Relaxed point defects in GaKO2 (I-42d)

Each is one defect in a periodic cell, named by the atoms that it adds and removes. Nearby atoms may have rearranged, and its site needn't be the most stable one. Unless it was free, the lattice is the bulk crystal's, which may come from another functional.

One K vacancy (Ga40K39O80, charge -1), relaxed in r2SCAN:
159
Lattice="11.2888 5.6444 -7.556 -5.6444 11.2888 -7.556 11.2888 5.6444 7.556" pbc="T T T"
K 8.237 16.99 -12.998
O 7.063 14.776 -12.287
Ga 2.803 14.104 -11.329
Ga 8.478 14.086 -11.34
O 2.099 12.676 -10.391
O 7.757 12.667 -10.4
O 3.49 15.512 -10.372
O 9.169 15.482 -10.351
K 5.707 14.338 -9.674
K 11.274 19.732 -9.469
Ga 2.839 11.29 -9.421
Ga 8.481 11.271 -9.437
K 11.292 14.109 -9.442
Ga 8.448 16.917 -9.432
O -1.363 12.024 -8.569
O 7.084 10.542 -8.478
O 1.434 10.567 -8.456
O 4.286 12.049 -8.547
O 9.894 12.016 -8.506
O 12.706 16.198 -8.504
O 9.894 17.64 -8.511
O 7.115 16.231 -8.363
K 2.829 8.468 -7.558
Ga 5.663 11.3 -7.57
Ga 11.305 11.292 -7.558
K 2.871 14.14 -7.612
Ga 11.292 16.922 -7.557
K 14.093 19.771 -7.577
K 8.498 8.427 -7.508
Ga -0.005 11.308 -7.545
K 8.459 14.091 -7.536
O 11.998 7.121 -6.755
O 4.926 9.863 -6.654
O 16.232 21.114 -6.745
O 6.408 7.012 -6.577
O -0.756 9.934 -6.565
O 10.588 9.897 -6.6
O 0.752 12.731 -6.641
O 6.382 12.663 -6.555
O 12.031 12.707 -6.613
O 4.927 15.518 -6.562
O 10.573 15.513 -6.602
O 12.017 18.334 -6.611
Ga 11.309 8.449 -5.683
Ga 0.003 8.485 -5.695
Ga 5.651 8.454 -5.694
K 2.83 11.294 -5.68
K 8.489 11.271 -5.65
K 14.114 11.285 -5.673
Ga 11.298 14.105 -5.656
K 8.463 16.927 -5.691
K 14.11 16.94 -5.672
Ga 11.277 19.746 -5.676
Ga 16.922 19.78 -5.68
Ga 5.652 14.096 -5.649
K 8.696 5.593 -5.439
O 12.738 9.167 -4.751
O 15.493 19.057 -4.754
O 7.033 3.537 -4.722
O -1.385 7.744 -4.73
O 4.233 7.738 -4.747
O 9.88 7.805 -4.735
O 1.422 9.197 -4.747
O 7.04 9.195 -4.728
O -1.379 13.399 -4.726
O 4.24 13.364 -4.706
O 9.892 13.369 -4.71
O 15.522 13.387 -4.714
O 7.065 14.835 -4.714
O 12.708 14.837 -4.712
O 9.87 19.018 -4.729
K -0.007 5.648 -3.781
K 5.687 5.664 -3.799
Ga 2.828 8.467 -3.798
Ga 8.465 8.491 -3.787
Ga 14.14 8.472 -3.774
K 11.309 11.245 -3.761
K -0.043 11.268 -3.8
K 5.655 11.286 -3.779
K 16.931 11.28 -3.779
Ga 2.824 14.106 -3.785
Ga 8.476 14.108 -3.775
Ga 14.115 14.11 -3.761
K 11.292 16.942 -3.78
K 16.913 16.975 -3.761
O 2.083 12.688 -2.855
O 19.011 12.696 -2.855
O 9.217 15.523 -2.852
O -2.079 4.219 -2.825
O 3.568 4.243 -2.847
O 2.102 7.059 -2.849
O 7.771 7.083 -2.816
O 13.452 7.052 -2.834
O 3.552 9.873 -2.844
O 9.183 9.901 -2.83
O 14.841 9.895 -2.827
O 7.732 12.709 -2.833
O 13.385 12.702 -2.815
O 3.55 15.516 -2.843
O 14.843 15.515 -2.81
K 11.241 8.235 -2.121
K 0.015 2.818 -1.869
K 5.671 2.844 -1.913
Ga 2.833 5.65 -1.902
Ga 8.49 5.659 -1.878
K 5.658 8.468 -1.887
Ga 2.818 11.285 -1.904
Ga 8.458 11.305 -1.881
Ga 14.098 11.285 -1.865
Ga 19.741 11.284 -1.911
K 5.642 14.115 -1.869
K 11.292 14.117 -1.881
K 16.941 14.104 -1.877
Ga 8.488 16.937 -1.91
O 1.426 4.927 -0.954
O 7.043 4.942 -0.957
O 12.653 10.529 -0.987
O 18.304 10.554 -1.01
O 4.223 12.01 -0.954
O 21.159 12.009 -0.992
O 7.071 16.214 -0.987
O 4.233 6.385 -0.949
O 7.044 10.566 -0.947
O 9.855 12.038 -0.925
O 15.504 12.01 -0.902
O 9.82 6.352 -0.81
K 2.853 2.81 -0.027
Ga 11.289 5.648 0.049
Ga 5.647 5.661 -0.002
K 14.076 8.445 -0.049
K 2.828 8.469 -0.002
K 8.487 8.495 0.023
Ga 5.633 11.292 0
Ga 11.275 11.283 -0.014
Ga 16.945 11.274 0.01
K 8.448 14.154 0.05
O 4.923 4.251 0.948
O 6.367 7.073 0.948
O 4.91 9.879 0.949
O 16.191 9.857 0.926
O 12.015 12.726 0.892
O 12.011 7.074 0.98
O 10.558 9.93 1.015
O 6.352 12.691 0.951
Ga 5.666 2.836 1.876
K 8.471 5.656 1.866
Ga 5.643 8.477 1.901
Ga 11.288 8.488 1.908
K 8.445 11.313 1.914
K 14.106 11.29 1.875
O 7.071 3.563 2.826
O 9.877 7.743 2.84
O 7.049 9.21 2.849
O 12.702 9.215 2.852
K 11.29 5.644 3.776
Ga 8.465 8.468 3.782
Ga 14.117 8.473 3.773
O 13.391 7.059 4.71
Ga 11.292 5.648 7.505
